Relaxed structures from a DFT study of CH3N(CH3)CH2CN(CH2)CH3 adsorbed on Si-terminated NiSi2(111)

They can include metastable forms and reference structures, such as a clean host or a free molecule. Learned potentials proposed many of the starting structures, and made any amorphous part.

A slab (C6H13N2Ni36Si72), relaxed in rev-vdW-DF2 with the first 54 atoms held:
129
Lattice="11.5344 0 0 -5.7672 9.9891 0 0 0 27.5" pbc="T T F"
Si 0 2.22 6
Si 3.845 2.22 6
Si 7.69 2.22 6
Si -1.922 5.55 6
Si 1.922 5.55 6
Si 5.767 5.55 6
Si -3.845 8.879 6
Si 0 8.879 6
Si 3.845 8.879 6
Ni 1.922 1.11 6.785
Ni 5.767 1.11 6.785
Ni 9.612 1.11 6.785
Ni 0 4.44 6.785
Ni 3.845 4.44 6.785
Ni 7.69 4.44 6.785
Ni -1.922 7.769 6.785
Ni 1.922 7.769 6.785
Ni 5.767 7.769 6.785
Si 0 0 7.57
Si 3.845 0 7.57
Si 7.69 0 7.57
Si -1.922 3.33 7.57
Si 1.922 3.33 7.57
Si 5.767 3.33 7.57
Si -3.845 6.659 7.57
Si 0 6.659 7.57
Si 3.845 6.659 7.57
Si 1.922 1.11 9.139
Si 5.767 1.11 9.139
Si 9.612 1.11 9.139
Si 0 4.44 9.139
Si 3.845 4.44 9.139
Si 7.69 4.44 9.139
Si -1.922 7.769 9.139
Si 1.922 7.769 9.139
Si 5.767 7.769 9.139
Ni 0 0 9.924
Ni 3.845 0 9.924
Ni 7.69 0 9.924
Ni -1.922 3.33 9.924
Ni 1.922 3.33 9.924
Ni 5.767 3.33 9.924
Ni -3.845 6.659 9.924
Ni 0 6.659 9.924
Ni 3.845 6.659 9.924
Si 0 2.22 10.709
Si 3.845 2.22 10.709
Si 7.69 2.22 10.709
Si -1.922 5.55 10.709
Si 1.922 5.55 10.709
Si 5.767 5.55 10.709
Si -3.845 8.879 10.709
Si 0 8.879 10.709
Si 3.845 8.879 10.709
Si -1.883 3.31 12.28
Si 1.952 3.31 12.28
Si 5.808 3.299 12.267
Si -3.812 6.643 12.272
Si 0.035 6.643 12.271
Si 3.873 6.646 12.274
Si -5.735 9.977 12.279
Si -1.891 9.975 12.27
Si 1.957 9.97 12.275
Ni 5.796 5.514 13.036
Ni 0.031 8.863 13.049
Ni 0.034 2.197 13.088
Ni 3.888 2.203 13.066
Ni 7.736 2.191 13.076
Ni -1.886 5.537 13.052
Ni 1.957 5.534 13.066
Ni -3.806 8.865 13.062
Ni 3.879 8.869 13.079
Si 1.971 1.089 13.848
Si 7.728 4.418 13.82
Si 5.806 7.736 13.789
Si -1.881 7.751 13.839
Si 1.955 7.754 13.846
Si 5.808 1.086 13.853
Si 9.658 1.089 13.907
Si 0.035 4.425 13.853
Si 3.88 4.42 13.851
Si 3.923 2.189 15.446
Si 7.747 2.172 15.448
Si 1.979 5.542 15.449
Si 5.818 5.497 15.406
Si -1.869 5.557 15.43
Si -3.773 8.844 15.447
Si 0.019 8.834 15.422
Si 0.09 2.202 15.48
Si 3.903 8.861 15.458
Ni 7.75 4.401 16.112
Ni 5.826 7.708 16.054
Ni 2.01 1.08 16.155
Ni 5.848 1.064 16.172
Ni 9.712 1.112 16.24
Ni 0.051 4.436 16.164
Ni 3.896 4.415 16.165
Ni -1.873 7.741 16.163
Ni 1.97 7.769 16.156
Si -1.867 3.346 16.854
Si 1.986 3.303 16.887
Si 5.825 3.304 16.885
Si -3.81 6.622 16.859
Si 0.06 6.65 16.906
Si 3.908 6.66 16.89
Si -5.659 9.918 16.868
Si 1.971 9.937 16.945
Si -1.849 9.96 16.908
C 9.043 0.638 18.149
H 7.611 2.175 18.674
C 5.483 9.616 18.734
H -0.125 2.175 18.815
N 9.49 3.079 18.836
N 4.038 9.585 18.8
C 8.62 1.84 18.975
H 5.887 8.625 19.003
H 7.821 4.353 19.141
H -2.118 5.142 19.31
H 0.202 0.366 19.405
C -0.694 2.887 19.419
H -0.163 3.847 19.41
C 8.842 4.229 19.521
H 2.389 8.807 19.828
C 3.462 8.992 19.994
H 8.583 1.602 20.055
H 3.954 8.031 20.202
H -0.791 2.513 20.452
H 8.826 4.042 20.607
H 3.573 9.629 20.899

A slab (C6H13N2Ni36Si72), relaxed in rev-vdW-DF2 with the first 54 atoms held:
129
Lattice="11.5344 0 0 -5.7672 9.9891 0 0 0 27.5" pbc="T T F"
Si 0 2.22 6
Si 3.845 2.22 6
Si 7.69 2.22 6
Si -1.922 5.55 6
Si 1.922 5.55 6
Si 5.767 5.55 6
Si -3.845 8.879 6
Si 0 8.879 6
Si 3.845 8.879 6
Ni 1.922 1.11 6.785
Ni 5.767 1.11 6.785
Ni 9.612 1.11 6.785
Ni 0 4.44 6.785
Ni 3.845 4.44 6.785
Ni 7.69 4.44 6.785
Ni -1.922 7.769 6.785
Ni 1.922 7.769 6.785
Ni 5.767 7.769 6.785
Si 0 0 7.57
Si 3.845 0 7.57
Si 7.69 0 7.57
Si -1.922 3.33 7.57
Si 1.922 3.33 7.57
Si 5.767 3.33 7.57
Si -3.845 6.659 7.57
Si 0 6.659 7.57
Si 3.845 6.659 7.57
Si 1.922 1.11 9.139
Si 5.767 1.11 9.139
Si 9.612 1.11 9.139
Si 0 4.44 9.139
Si 3.845 4.44 9.139
Si 7.69 4.44 9.139
Si -1.922 7.769 9.139
Si 1.922 7.769 9.139
Si 5.767 7.769 9.139
Ni 0 0 9.924
Ni 3.845 0 9.924
Ni 7.69 0 9.924
Ni -1.922 3.33 9.924
Ni 1.922 3.33 9.924
Ni 5.767 3.33 9.924
Ni -3.845 6.659 9.924
Ni 0 6.659 9.924
Ni 3.845 6.659 9.924
Si 0 2.22 10.709
Si 3.845 2.22 10.709
Si 7.69 2.22 10.709
Si -1.922 5.55 10.709
Si 1.922 5.55 10.709
Si 5.767 5.55 10.709
Si -3.845 8.879 10.709
Si 0 8.879 10.709
Si 3.845 8.879 10.709
Si -1.888 3.309 12.274
Si 1.949 3.312 12.274
Si 5.814 3.311 12.267
Si -3.817 6.64 12.27
Si 0.032 6.637 12.271
Si 3.877 6.644 12.28
Si -5.74 9.967 12.278
Si -1.892 9.969 12.272
Si 1.96 9.965 12.28
Ni 3.891 2.213 13.036
Ni -1.893 5.531 13.049
Ni 0.026 2.196 13.078
Ni 7.738 2.195 13.076
Ni 1.954 5.528 13.066
Ni 5.803 5.521 13.066
Ni -3.813 8.853 13.062
Ni 0.029 8.854 13.052
Ni 3.882 8.862 13.088
Si 1.971 1.093 13.789
Si 5.806 1.088 13.819
Si 0.03 4.42 13.846
Si -1.886 7.743 13.839
Si 5.81 7.738 13.848
Si 9.654 1.081 13.906
Si 3.88 4.42 13.851
Si 7.731 4.418 13.853
Si 1.954 7.747 13.853
Si 3.917 2.203 15.406
Si 7.761 2.195 15.448
Si 1.958 5.505 15.449
Si 5.833 5.499 15.446
Si -1.873 5.556 15.422
Si -3.778 8.836 15.447
Si 0.021 8.83 15.429
Si 0.047 2.179 15.458
Si 3.906 8.811 15.481
Ni 2.007 1.091 16.053
Ni 5.832 1.077 16.112
Ni 9.662 1.023 16.239
Ni 0.025 4.399 16.155
Ni 3.893 4.408 16.165
Ni 7.77 4.394 16.172
Ni -1.872 7.742 16.163
Ni 1.952 7.728 16.164
Ni 5.837 7.71 16.156
Si -1.853 3.315 16.944
Si 1.954 3.276 16.889
Si 5.819 3.294 16.885
Si -3.782 6.612 16.908
Si 0.039 6.612 16.906
Si 3.901 6.619 16.887
Si -5.65 9.932 16.869
Si 1.938 9.934 16.853
Si -1.871 9.978 16.859
C 9.739 1.841 18.148
C 0.185 0.437 18.735
H 7.693 2.311 18.674
N 7.849 0.231 18.834
N -0.51 1.705 18.796
H 3.825 9.012 18.815
H 1.245 0.584 19.002
C 8.488 1.604 18.974
H 5.912 1.041 19.14
H 0.258 9.253 19.306
H 2.359 8.207 19.407
C 2.923 9.147 19.418
H 5.554 9.639 19.409
C 6.529 0.218 19.52
H -0.649 3.533 19.807
C -0.279 2.51 19.982
H 8.676 1.754 20.054
H 0.801 2.561 20.187
H 3.196 9.417 20.451
H 6.682 0.323 20.605
H -0.775 2.107 20.893
